Relaxed crystal structures

Ca2FeWO6 (P21/c), relaxed in r2SCAN+U:
{"group": "P2_1/n", "cell": {"a": 5.445, "b": 5.676, "c": 7.639, "beta": 90.86}, "sites": [["Ca", "4e", 0.9844, 0.0599, 0.2527], ["Fe", "2b", 0.5, 0, 0], ["W", "2c", 0, 0.5, 0], ["O", "4e", 0.0987, 0.4682, 0.2424], ["O", "4e", 0.7138, 0.3154, 0.0471], ["O", "4e", 0.1804, 0.2181, 0.9471]]}

MgFeSi2O6 (C2/c), relaxed in r2SCAN+U:
{"group": "C2/c", "cell": {"a": 9.582, "b": 8.934, "c": 5.113, "beta": 105.78}, "sites": [["Mg", "4e", 0, 0.9051, 0.25], ["Fe", "4e", 0, 0.2684, 0.25], ["Si", "8f", 0.2974, 0.0884, 0.2323], ["O", "8f", 0.1218, 0.0871, 0.1428], ["O", "8f", 0.3778, 0.2384, 0.3661], ["O", "8f", 0.3522, 0.0466, 0.9606]]}

SrFeSi2O6 (I4/m), relaxed in r2SCAN+U:
{"group": "I4/m", "cell": {"a": 7.123, "c": 10.78}, "sites": [["Sr", "4d", 0, 0.5, 0.25], ["Fe", "4e", 0, 0, 0.1349], ["Si", "8h", 0.2432, 0.3092, 0], ["O", "8h", 0.2377, 0.539, 0], ["O", "16i", 0.1429, 0.242, 0.1262]]}

SrFeSi2O6 (Cmcm), relaxed in r2SCAN+U:
{"group": "Cmcm", "cell": {"a": 5.41, "b": 15.058, "c": 7.148}, "sites": [["Sr", "4c", 0, 0.7169, 0.25], ["Fe", "4c", 0, 0.3633, 0.25], ["Si", "8f", 0, 0.1065, 0.0262], ["O", "4a", 0, 0, 0], ["O", "4c", 0, 0.1295, 0.25], ["O", "16h", 0.2455, 0.1531, 0.9469]]}

MgFeSi2O6 (I4/m), relaxed in r2SCAN+U:
{"group": "I4/m", "cell": {"a": 6.885, "c": 9.774}, "sites": [["Mg", "4d", 0, 0.5, 0.25], ["Fe", "4e", 0, 0, 0.1584], ["Si", "8h", 0.2157, 0.3343, 0], ["O", "8h", 0.2408, 0.5686, 0], ["O", "16i", 0.0994, 0.277, 0.1383]]}
